Relaxed point defects in B3P (Pa-3)

Each is one defect in a periodic cell, named by the atoms that it adds and removes. Nearby atoms may have rearranged, and its site needn't be the most stable one. Unless it was free, the lattice is the bulk crystal's, which may come from another functional.

One interstitial P atom (B48P17, charge +2, atomic moments summing to 0.6 μB), loosely relaxed in r2SCAN:
65
Lattice="7.2433 7.2433 0 7.2433 0 -7.2433 0 7.2433 -7.2433" pbc="T T T"
B 10.656 10.684 -13.311
B 7.432 6.992 -13.247
P 8.535 8.628 -13.015
P 10.276 10.271 -11.477
P 7.857 6.542 -11.415
B 7.441 4.747 -11.082
B 9.689 6.987 -11.058
B 10.684 8.436 -11.101
B 8.444 10.655 -11.038
B 4.814 7.499 -10.687
B 7.058 9.704 -10.597
B 13.321 11.078 -10.644
B 11.094 13.314 -10.637
P 6.599 7.896 -10.202
P 11.535 11.523 -10.208
B 7.507 3.782 -9.675
B 3.395 7.438 -9.728
B 10.612 7.448 -9.696
B 7.496 11.085 -9.681
B 7.001 7.451 -8.409
B 11.106 11.083 -8.419
P 7.912 4.276 -7.892
P 3.064 7.889 -7.938
P 10.222 7.899 -7.892
P 7.881 11.491 -7.867
B 7.454 6.076 -7.496
B 1.224 7.484 -7.461
B 3.467 9.703 -7.512
B 10.654 9.703 -7.5
B 7.428 13.304 -7.502
B 9.715 3.87 -7.445
B 8.426 7.496 -7.439
B 9.691 11.128 -7.438
B 6.961 1.201 -7.053
B 4.825 10.631 -7.056
B 4.766 3.384 -7.046
B 3.815 4.808 -6.988
B 11.086 4.802 -7.008
B 6.083 6.994 -7.042
B 13.298 6.972 -7.047
B 7.057 8.418 -6.99
P 6.572 3.069 -6.612
P 4.281 6.601 -6.606
P 11.481 6.61 -6.618
P 6.616 10.22 -6.589
B 3.358 3.427 -6.067
B 7.503 7.042 -6.07
B 7.004 3.445 -4.784
B 3.881 7.046 -4.802
B 11.135 7.048 -4.811
B 6.998 10.644 -4.78
P 2.985 2.974 -4.267
P 7.91 6.6 -4.274
B 3.44 1.176 -3.894
B 7.456 4.811 -3.866
B 1.183 3.344 -3.81
B 9.713 6.992 -3.841
B 6.073 3.88 -3.418
B 3.824 6.064 -3.386
B 4.801 7.481 -3.42
B 7.056 9.666 -3.362
P 4.258 4.255 -3
P 6.627 7.863 -3.01
B 3.893 3.838 -1.188
B 7.025 7.429 -1.197

B in place of one P atom (B49P15, charge +2), loosely relaxed in r2SCAN:
64
Lattice="7.2433 7.2433 0 7.2433 0 -7.2433 0 7.2433 -7.2433" pbc="T T T"
B 7.472 7.02 -13.342
B 10.664 10.372 -13.19
B 9.754 10.02 -11.724
P 7.882 6.647 -11.538
B 10.711 8.553 -11.414
B 9.684 7.122 -11.191
B 7.509 4.824 -11.107
B 8.389 10.589 -11.082
B 4.811 7.487 -10.711
B 11.053 13.309 -10.663
B 6.968 9.711 -10.59
B 13.369 11.147 -10.626
P 6.6 7.886 -10.229
P 11.702 11.695 -10.033
B 10.636 7.638 -9.796
B 3.349 7.431 -9.721
B 7.497 11.053 -9.687
B 7.56 3.806 -9.649
B 7.009 7.423 -8.436
B 11.097 11.03 -8.414
P 2.969 7.828 -7.92
P 10.227 7.879 -7.934
P 7.884 11.489 -7.881
P 7.893 4.221 -7.818
B 7.475 6.043 -7.497
B 1.156 7.469 -7.471
B 8.434 7.466 -7.48
B 3.446 9.606 -7.506
B 10.674 9.664 -7.462
B 7.435 13.293 -7.517
B 9.685 11.101 -7.423
B 9.668 3.746 -7.288
B 6.096 6.965 -7.077
B 13.301 6.954 -7.077
B 7.025 1.148 -7.006
B 4.793 3.334 -7.037
B 3.81 4.784 -7.002
B 7.074 8.391 -7
B 4.817 10.541 -6.965
B 11.072 4.689 -6.816
P 4.287 6.576 -6.671
P 6.578 2.947 -6.582
P 11.506 6.555 -6.62
P 6.645 10.195 -6.579
B 3.384 3.422 -6.05
B 7.514 7.021 -6.089
B 3.894 7.054 -4.89
B 6.904 3.434 -4.773
B 11.118 7.073 -4.831
B 7.041 10.699 -4.777
P 7.881 6.603 -4.278
P 3.019 3.025 -4.217
B 3.441 1.191 -3.876
B 7.423 4.802 -3.863
B 1.219 3.4 -3.8
B 9.685 7.008 -3.841
B 4.804 7.623 -3.523
B 6.037 3.934 -3.359
B 3.816 6.204 -3.427
B 7.1 9.713 -3.347
P 6.619 7.911 -3.011
P 4.213 4.367 -2.894
B 6.97 7.433 -1.201
B 3.871 3.783 -1.068

B in place of one P atom (B49P15, charge -2), loosely relaxed in r2SCAN:
64
Lattice="7.2433 7.2433 0 7.2433 0 -7.2433 0 7.2433 -7.2433" pbc="T T T"
B 7.483 7.028 -13.321
B 10.572 10.609 -13.185
P 7.882 6.596 -11.506
B 10.21 10.206 -11.517
B 10.619 8.54 -11.156
B 7.422 4.785 -11.114
B 9.691 7.029 -11.076
B 8.543 10.572 -11.105
B 4.785 7.469 -10.661
B 13.272 11.097 -10.672
B 7.089 9.683 -10.628
B 11.051 13.267 -10.62
P 11.381 11.377 -10.35
P 6.602 7.882 -10.237
B 7.476 3.817 -9.696
B 3.367 7.418 -9.692
B 10.602 7.485 -9.721
B 7.546 11.036 -9.718
B 11.1 11.057 -8.459
B 6.989 7.439 -8.423
P 7.882 4.244 -7.88
P 2.984 7.876 -7.879
P 10.225 7.875 -7.895
P 7.879 11.486 -7.897
B 7.438 6.061 -7.497
B 1.165 7.482 -7.451
B 3.405 9.687 -7.455
B 10.656 9.687 -7.491
B 7.435 13.301 -7.506
B 9.686 3.848 -7.394
B 8.412 7.486 -7.447
B 9.689 11.101 -7.442
B 4.788 3.368 -7.069
B 13.302 6.979 -7.053
B 7.034 1.163 -7.002
B 3.819 4.784 -7.012
B 6.064 6.986 -7.05
B 7.038 8.408 -6.996
B 4.762 10.6 -7
B 11.037 4.759 -6.938
P 6.599 2.978 -6.599
P 4.25 6.597 -6.597
P 11.491 6.579 -6.598
P 6.587 10.218 -6.602
B 3.375 3.415 -6.069
B 7.489 7.031 -6.074
B 7.029 3.403 -4.791
B 11.104 7.039 -4.791
B 3.853 7.084 -4.796
B 6.996 10.653 -4.793
P 7.879 6.581 -4.264
P 3.003 2.997 -4.243
B 3.42 1.17 -3.864
B 7.486 4.76 -3.879
B 1.174 3.372 -3.819
B 9.687 6.995 -3.824
B 6.097 3.859 -3.419
B 3.818 6.094 -3.375
B 4.762 7.541 -3.444
B 7.043 9.686 -3.377
P 4.282 4.282 -2.956
P 6.585 7.878 -2.997
B 6.982 7.438 -1.184
B 3.862 3.819 -1.145

B in place of one P atom (B49P15, charge +1, atomic moments summing to 0.7 μB), loosely relaxed in r2SCAN:
64
Lattice="7.2433 7.2433 0 7.2433 0 -7.2433 0 7.2433 -7.2433" pbc="T T T"
B 7.482 7.025 -13.335
B 10.612 10.526 -13.23
B 9.889 10.037 -11.733
P 7.883 6.623 -11.527
B 10.655 8.514 -11.249
B 7.471 4.807 -11.124
B 9.684 7.056 -11.115
B 8.467 10.58 -11.086
B 4.807 7.494 -10.698
B 13.335 11.116 -10.658
B 7.029 9.695 -10.605
B 11.05 13.313 -10.65
P 6.606 7.883 -10.229
P 11.656 11.652 -10.075
B 7.52 3.805 -9.67
B 3.352 7.438 -9.706
B 10.612 7.539 -9.747
B 7.527 11.041 -9.701
B 6.999 7.432 -8.427
B 11.1 11.037 -8.41
P 7.886 4.242 -7.854
P 2.974 7.86 -7.899
P 10.225 7.871 -7.909
P 7.882 11.487 -7.885
B 7.453 6.055 -7.499
B 1.163 7.476 -7.464
B 8.422 7.477 -7.46
B 3.436 9.654 -7.497
B 10.672 9.669 -7.469
B 7.438 13.297 -7.514
B 9.684 3.819 -7.385
B 9.687 11.105 -7.422
B 6.079 6.977 -7.061
B 13.305 6.97 -7.068
B 7.035 1.155 -7.009
B 4.798 3.343 -7.032
B 3.811 4.793 -6.994
B 7.055 8.4 -6.997
B 4.793 10.575 -6.998
B 11.056 4.737 -6.897
P 6.604 2.958 -6.594
P 4.271 6.595 -6.631
P 11.502 6.575 -6.619
P 6.616 10.206 -6.597
B 3.381 3.415 -6.055
B 7.501 7.026 -6.081
B 6.977 3.423 -4.788
B 3.879 7.064 -4.838
B 11.119 7.066 -4.82
B 7.023 10.681 -4.794
P 7.879 6.596 -4.271
P 3.011 3.016 -4.227
B 3.432 1.187 -3.875
B 7.459 4.784 -3.874
B 1.199 3.389 -3.811
B 9.684 7.011 -3.833
B 4.784 7.581 -3.483
B 6.077 3.896 -3.393
B 3.826 6.144 -3.398
B 7.081 9.695 -3.359
P 6.603 7.892 -3.004
P 4.262 4.325 -2.936
B 6.979 7.435 -1.195
B 3.883 3.808 -1.124

B in place of one P atom (B49P15, charge -1, atomic moments summing to 0.7 μB), loosely relaxed in r2SCAN:
64
Lattice="7.2433 7.2433 0 7.2433 0 -7.2433 0 7.2433 -7.2433" pbc="T T T"
B 7.48 7.018 -13.328
B 10.534 10.663 -13.201
P 7.869 6.588 -11.509
B 10.325 10.214 -11.537
B 7.427 4.782 -11.116
B 9.672 7.011 -11.066
B 10.56 8.521 -11.104
B 8.512 10.508 -11.15
B 4.787 7.465 -10.662
B 13.291 11.092 -10.674
B 7.086 9.655 -10.638
B 11.053 13.273 -10.626
P 11.411 11.393 -10.332
P 6.596 7.863 -10.232
B 7.482 3.815 -9.696
B 3.37 7.418 -9.691
B 10.592 7.476 -9.695
B 7.587 11.01 -9.729
B 11.102 11.057 -8.45
B 6.98 7.437 -8.417
P 7.873 4.253 -7.885
P 2.972 7.885 -7.884
P 10.211 7.885 -7.878
P 7.885 11.478 -7.9
B 7.423 6.063 -7.493
B 1.16 7.475 -7.456
B 3.386 9.698 -7.453
B 10.655 9.692 -7.482
B 7.43 13.293 -7.517
B 9.675 3.862 -7.41
B 8.4 7.488 -7.437
B 9.69 11.106 -7.435
B 4.789 3.374 -7.066
B 13.299 6.975 -7.057
B 7.031 1.154 -7.011
B 3.817 4.794 -7.008
B 6.052 6.991 -7.04
B 7.026 8.409 -6.992
B 4.759 10.619 -6.977
B 11.039 4.783 -6.949
P 6.595 2.966 -6.619
P 4.236 6.611 -6.595
P 11.488 6.594 -6.599
P 6.588 10.219 -6.599
B 3.382 3.423 -6.064
B 7.478 7.029 -6.07
B 7.028 3.385 -4.816
B 11.106 7.043 -4.792
B 3.826 7.1 -4.794
B 7.007 10.652 -4.795
P 7.884 6.582 -4.265
P 3.01 2.994 -4.242
B 3.428 1.171 -3.862
B 7.525 4.744 -3.904
B 1.186 3.376 -3.812
B 9.689 6.997 -3.824
B 6.134 3.847 -3.432
B 3.814 6.104 -3.362
B 4.75 7.562 -3.426
B 7.054 9.681 -3.379
P 4.312 4.285 -2.955
P 6.584 7.877 -2.997
B 6.978 7.428 -1.189
B 3.864 3.834 -1.139

P in place of one B atom (B47P17, charge +2), loosely relaxed in r2SCAN:
64
Lattice="7.2433 7.2433 0 7.2433 0 -7.2433 0 7.2433 -7.2433" pbc="T T T"
B 10.616 10.661 -13.295
B 7.475 7.138 -13.219
P 10.226 10.213 -11.493
P 7.87 6.608 -11.436
B 7.426 4.795 -11.118
B 10.653 8.408 -11.1
B 8.412 10.591 -11.077
B 9.682 6.988 -11.039
B 13.301 11.114 -10.657
B 4.773 7.474 -10.643
B 7.018 9.656 -10.639
B 11.043 13.296 -10.59
P 6.571 7.871 -10.194
P 11.491 11.492 -10.216
B 7.49 3.823 -9.693
B 3.354 7.427 -9.671
B 10.602 7.429 -9.674
B 7.479 10.992 -9.712
B 6.967 7.431 -8.39
B 11.116 11.045 -8.411
P 7.9 4.265 -7.894
P 3.02 7.891 -7.868
P 10.195 7.872 -7.875
P 7.913 11.171 -7.909
B 7.431 6.051 -7.482
B 3.424 9.698 -7.479
B 10.685 9.656 -7.475
P 7.427 13.211 -7.497
B 9.697 3.87 -7.43
B 8.393 7.481 -7.414
B 1.199 7.602 -7.404
B 9.713 11.052 -7.418
B 7.028 1.207 -6.972
B 4.791 3.365 -7.04
B 3.794 4.777 -6.983
B 11.071 4.789 -6.979
B 6.049 6.946 -7.027
B 13.219 7.107 -6.989
B 4.789 10.612 -7.034
B 7.008 8.365 -6.948
P 6.603 3.034 -6.6
P 4.243 6.579 -6.576
P 11.431 6.607 -6.57
P 6.548 10.144 -6.541
B 3.388 3.387 -6.044
B 7.477 6.995 -6.046
B 6.988 3.416 -4.789
B 3.851 7.029 -4.777
B 11.085 7.037 -4.761
B 6.987 10.668 -4.785
P 2.977 2.968 -4.242
P 7.876 6.579 -4.237
B 3.402 1.165 -3.842
B 1.171 3.375 -3.82
B 7.436 4.776 -3.84
B 9.671 6.986 -3.789
B 6.051 3.842 -3.42
B 3.809 6.054 -3.357
B 4.773 7.48 -3.409
B 7.042 9.7 -3.372
P 4.248 4.247 -2.974
P 6.579 7.899 -3.025
B 3.874 3.821 -1.166
B 6.959 7.569 -1.193

P in place of one B atom (B47P17, charge -2), loosely relaxed in r2SCAN:
64
Lattice="7.2433 7.2433 0 7.2433 0 -7.2433 0 7.2433 -7.2433" pbc="T T T"
B 7.551 7.047 -13.379
B 10.618 10.682 -13.314
P 7.914 6.589 -11.56
P 10.21 10.207 -11.521
B 7.449 4.784 -11.161
B 9.7 6.974 -11.072
B 10.652 8.404 -11.122
B 8.397 10.576 -11.082
B 7.013 9.649 -10.657
B 13.309 11.129 -10.654
B 4.776 7.497 -10.643
B 11.053 13.323 -10.593
P 6.582 7.858 -10.226
P 11.495 11.518 -10.199
B 7.506 3.828 -9.708
B 10.595 7.445 -9.689
B 3.327 7.483 -9.706
B 7.476 10.954 -9.68
B 6.979 7.423 -8.409
B 11.065 11.053 -8.406
P 7.919 4.257 -7.907
P 10.198 7.865 -7.878
P 2.952 8.043 -7.938
P 7.814 11.211 -7.85
P 8.154 13.4 -7.745
B 7.449 6.029 -7.515
B 1.157 8.086 -7.497
B 10.675 9.643 -7.483
B 3.491 9.757 -7.508
B 9.633 10.976 -7.452
B 9.727 3.914 -7.439
B 8.383 7.475 -7.439
B 6.964 1.291 -6.95
B 4.747 3.404 -7.032
B 3.698 4.778 -6.995
B 11.128 4.831 -6.968
B 6.038 6.864 -7.045
B 13.354 7.064 -6.996
B 4.814 10.647 -6.999
B 6.946 8.306 -6.942
P 6.53 3.058 -6.59
P 4.226 6.552 -6.595
P 11.579 6.612 -6.579
P 6.541 10.09 -6.548
B 3.345 3.384 -6.067
B 7.468 6.948 -6.069
B 6.966 3.429 -4.792
B 3.882 7.023 -4.795
B 11.14 7.032 -4.787
B 6.969 10.633 -4.791
P 2.959 2.966 -4.262
P 7.884 6.563 -4.254
B 3.403 1.168 -3.895
B 9.688 6.984 -3.851
B 1.158 3.355 -3.838
B 7.452 4.767 -3.811
B 6.064 3.851 -3.41
B 3.844 6.073 -3.366
B 4.789 7.499 -3.405
B 7.022 9.698 -3.372
P 4.276 4.275 -2.97
P 6.58 7.917 -2.966
B 3.907 3.887 -1.155
B 7 7.536 -1.166

P in place of one B atom (B47P17, charge -4), loosely relaxed in r2SCAN:
64
Lattice="7.2433 7.2433 0 7.2433 0 -7.2433 0 7.2433 -7.2433" pbc="T T T"
B 7.693 7.015 -13.312
B 10.605 10.654 -13.321
P 7.986 6.616 -11.481
P 10.178 10.194 -11.534
B 7.514 4.816 -11.062
B 10.663 8.426 -11.124
B 8.4 10.579 -11.086
B 9.736 6.997 -11.019
B 4.792 7.527 -10.694
B 7.001 9.694 -10.601
B 13.349 11.157 -10.638
B 11.101 13.335 -10.629
P 6.561 7.906 -10.201
P 11.567 11.556 -10.191
B 7.536 3.829 -9.677
B 3.374 7.473 -9.716
B 10.642 7.499 -9.673
B 7.502 11.055 -9.685
B 6.916 7.411 -8.406
B 11.116 11.099 -8.401
P 7.887 4.226 -7.881
P 2.946 7.91 -7.914
P 10.12 7.929 -7.906
P 7.852 11.368 -7.869
B 9.692 3.86 -7.462
B 7.439 6.02 -7.51
B 1.191 7.498 -7.505
B 8.346 7.488 -7.494
B 3.413 9.693 -7.508
B 10.614 9.712 -7.503
B 9.67 11.136 -7.447
B 13.201 7.061 -7.244
B 4.772 3.355 -7.017
B 3.805 4.79 -6.963
B 11.054 4.805 -6.99
B 6.049 6.886 -7.012
B 6.959 8.311 -6.959
B 4.787 10.6 -7.016
B 7.061 1.144 -6.946
P 11.479 6.648 -6.667
P 6.573 2.901 -6.567
P 4.251 6.581 -6.576
P 6.564 10.084 -6.556
P 6.694 12.722 -6.581
B 3.343 3.405 -6.07
B 7.498 6.958 -6.082
B 6.963 3.406 -4.785
B 3.903 7.041 -4.764
B 11.123 7.051 -4.83
B 6.993 10.653 -4.776
P 2.948 2.967 -4.283
P 7.912 6.581 -4.271
B 3.395 1.179 -3.895
B 7.476 4.783 -3.86
B 9.707 6.978 -3.857
B 1.177 3.366 -3.846
B 6.08 3.901 -3.393
B 4.822 7.549 -3.385
B 3.882 6.106 -3.329
B 7.05 9.715 -3.346
P 6.607 7.935 -2.952
P 4.315 4.31 -2.941
B 3.892 3.842 -1.157
B 7.045 7.501 -1.192

P in place of one B atom (B47P17, charge +1, atomic moments summing to 0.5 μB), loosely relaxed in r2SCAN:
64
Lattice="7.2433 7.2433 0 7.2433 0 -7.2433 0 7.2433 -7.2433" pbc="T T T"
B 10.632 10.667 -13.303
B 7.416 7.155 -13.229
P 7.852 6.614 -11.454
P 10.234 10.213 -11.502
B 7.43 4.795 -11.133
B 10.651 8.404 -11.107
B 8.419 10.587 -11.092
B 9.672 6.988 -11.047
B 7.02 9.648 -10.686
B 13.309 11.113 -10.667
B 4.757 7.471 -10.631
B 11.031 13.294 -10.579
P 6.563 7.873 -10.198
P 11.497 11.487 -10.215
B 7.504 3.833 -9.707
B 3.336 7.421 -9.652
B 10.591 7.428 -9.677
B 7.504 10.951 -9.719
B 6.96 7.451 -8.386
B 11.152 11.032 -8.407
P 7.926 4.302 -7.914
P 10.191 7.879 -7.872
P 8 11.075 -7.942
P 2.971 7.864 -7.845
B 7.448 6.073 -7.497
B 10.77 9.635 -7.468
B 3.411 9.692 -7.476
B 9.716 3.894 -7.441
B 1.129 7.522 -7.404
B 8.381 7.513 -7.416
B 9.759 10.999 -7.421
P 7.182 13.155 -7.436
B 7.042 1.269 -6.97
B 4.848 3.373 -7.042
B 3.819 4.76 -6.981
B 11.099 4.797 -6.983
B 6.048 6.938 -7.027
B 4.805 10.607 -7.045
B 13.16 7.287 -6.933
B 6.99 8.362 -6.932
P 6.661 3.081 -6.621
P 4.239 6.566 -6.579
P 11.419 6.638 -6.56
P 6.582 10.153 -6.571
B 3.433 3.366 -6.048
B 7.473 6.992 -6.044
B 7.002 3.433 -4.805
B 3.848 7.021 -4.778
B 6.995 10.667 -4.799
B 11.056 7.036 -4.748
P 2.988 2.965 -4.246
P 7.861 6.581 -4.223
B 3.391 1.161 -3.823
B 1.175 3.374 -3.835
B 7.446 4.772 -3.831
B 9.654 6.984 -3.769
B 6.07 3.846 -3.417
B 3.805 6.053 -3.356
B 4.768 7.481 -3.409
B 7.043 9.698 -3.37
P 4.262 4.245 -2.976
P 6.571 7.895 -2.995
B 3.887 3.814 -1.169
B 6.925 7.552 -1.153

P in place of one B atom (B47P17, charge -1, atomic moments summing to 0.4 μB), loosely relaxed in r2SCAN:
64
Lattice="7.2433 7.2433 0 7.2433 0 -7.2433 0 7.2433 -7.2433" pbc="T T T"
B 7.54 7.04 -13.379
B 10.617 10.687 -13.313
P 7.906 6.593 -11.552
P 10.213 10.216 -11.515
B 7.441 4.789 -11.152
B 9.697 6.982 -11.066
B 10.657 8.41 -11.121
B 8.399 10.584 -11.079
B 4.784 7.49 -10.653
B 7.019 9.652 -10.657
B 13.306 11.127 -10.655
B 11.052 13.319 -10.602
P 6.595 7.855 -10.234
P 11.486 11.508 -10.209
B 7.499 3.826 -9.702
B 10.603 7.442 -9.69
B 3.344 7.47 -9.702
B 7.474 10.956 -9.679
B 6.984 7.416 -8.412
B 11.067 11.049 -8.408
P 7.91 4.251 -7.899
P 10.206 7.863 -7.874
P 2.983 8.018 -7.92
P 7.81 11.202 -7.847
P 8.087 13.37 -7.786
B 7.44 6.025 -7.508
B 1.168 8.037 -7.463
B 10.684 9.648 -7.477
B 3.486 9.754 -7.505
B 9.72 3.908 -7.438
B 8.386 7.468 -7.427
B 9.638 10.983 -7.44
B 6.037 6.876 -7.053
B 4.757 3.41 -7.037
B 3.7 4.783 -7.004
B 11.115 4.829 -6.974
B 13.356 7.057 -7.014
B 4.811 10.645 -7.008
B 6.98 1.285 -6.943
B 6.957 8.307 -6.944
P 6.545 3.06 -6.588
P 4.212 6.569 -6.61
P 11.564 6.618 -6.59
P 6.538 10.088 -6.54
B 3.354 3.393 -6.063
B 7.46 6.949 -6.064
B 6.973 3.439 -4.79
B 3.873 7.034 -4.799
B 11.134 7.04 -4.791
B 6.973 10.643 -4.789
P 2.969 2.975 -4.256
P 7.878 6.573 -4.241
B 3.415 1.172 -3.887
B 1.162 3.365 -3.831
B 7.448 4.773 -3.802
B 9.689 6.993 -3.841
B 6.062 3.848 -3.413
B 3.837 6.072 -3.373
B 4.791 7.497 -3.416
B 7.029 9.703 -3.375
P 4.268 4.27 -2.976
P 6.589 7.918 -2.982
B 3.903 3.88 -1.159
B 7.001 7.562 -1.173
